Relaxed structures: Cs2TiPCl

In Cs2TiPCl, every Ti atom was replaced by Zr, Sn or Hf. Each began in the structure of Cs2TiPCl, and the atoms and the lattice relaxed within its symmetry.

Cs2TiPCl (P-6m2), spin-polarized, relaxed in LDA (SIESTA):
{"group": "P-6m2", "cell": {"a": 4.196, "c": 11.18}, "sites": [["Cl", "1c", "1/3", "2/3", 0], ["Cs", "2g", 0, 0, 0.1974], ["P", "1b", 0, 0, 0.5], ["Ti", "1f", "2/3", "1/3", 0.5]]}

Cs2ZrPCl (P-6m2), relaxed in PBEsol (VASP):
{"group": "P-6m2", "cell": {"a": 4.395, "c": 11.634}, "sites": [["Cl", "1c", "1/3", "2/3", 0], ["Cs", "2g", 0, 0, 0.1904], ["P", "1b", 0, 0, 0.5], ["Zr", "1f", "2/3", "1/3", 0.5]]}

Cs2ZrPCl (P-6m2), relaxed in LDA (SIESTA):
{"group": "P-6m2", "cell": {"a": 4.348, "c": 11.281}, "sites": [["Cl", "1c", "1/3", "2/3", 0], ["Cs", "2g", 0, 0, 0.19], ["P", "1b", 0, 0, 0.5], ["Zr", "1f", "2/3", "1/3", 0.5]]}

Cs2SnPCl (P-6m2), unstable to distortion according to a learned potential, relaxed in PBEsol (VASP):
{"group": "P-6m2", "cell": {"a": 4.629, "c": 10.96}, "sites": [["Cl", "1c", "1/3", "2/3", 0], ["Cs", "2g", 0, 0, 0.1926], ["P", "1b", 0, 0, 0.5], ["Sn", "1f", "2/3", "1/3", 0.5]]}

Cs2SnPCl (P-6m2), unstable to distortion according to a learned potential, relaxed in LDA (SIESTA):
{"group": "P-6m2", "cell": {"a": 4.587, "c": 10.663}, "sites": [["Cl", "1c", "1/3", "2/3", 0], ["Cs", "2g", 0, 0, 0.1897], ["P", "1b", 0, 0, 0.5], ["Sn", "1f", "2/3", "1/3", 0.5]]}

Cs2HfPCl (P-6m2), relaxed in PBEsol (VASP):
{"group": "P-6m2", "cell": {"a": 4.378, "c": 11.578}, "sites": [["Cl", "1c", "1/3", "2/3", 0], ["Cs", "2g", 0, 0, 0.192], ["Hf", "1f", "2/3", "1/3", 0.5], ["P", "1b", 0, 0, 0.5]]}

Cs2HfPCl (P-6m2), relaxed in LDA (SIESTA):
{"group": "P-6m2", "cell": {"a": 4.319, "c": 11.269}, "sites": [["Cl", "1c", "1/3", "2/3", 0], ["Cs", "2g", 0, 0, 0.1916], ["Hf", "1f", "2/3", "1/3", 0.5], ["P", "1b", 0, 0, 0.5]]}

Cs2SnPCl (P-6m2), held on the lattice of Cs2TiPCl, relaxed in r2SCAN (VASP):
{"group": "P-6m2", "cell": {"a": 4.297, "c": 11.645}, "sites": [["Cl", "1c", "1/3", "2/3", 0], ["Cs", "2g", 0, 0, 0.2023], ["P", "1b", 0, 0, 0.5], ["Sn", "1f", "2/3", "1/3", 0.5]]}

Cs2SnPCl (P-6m2), held on the lattice of Cs2TiPCl, relaxed in PBEsol (VASP):
{"group": "P-6m2", "cell": {"a": 4.252, "c": 11.423}, "sites": [["Cl", "1c", "1/3", "2/3", 0], ["Cs", "2g", 0, 0, 0.2018], ["P", "1b", 0, 0, 0.5], ["Sn", "1f", "2/3", "1/3", 0.5]]}

Cs2SnPCl (P-6m2), held on the lattice of Cs2TiPCl, relaxed in LDA (SIESTA):
{"group": "P-6m2", "cell": {"a": 4.196, "c": 11.181}, "sites": [["Cl", "1c", "1/3", "2/3", 0], ["Cs", "2g", 0, 0, 0.2005], ["P", "1b", 0, 0, 0.5], ["Sn", "1f", "2/3", "1/3", 0.5]]}
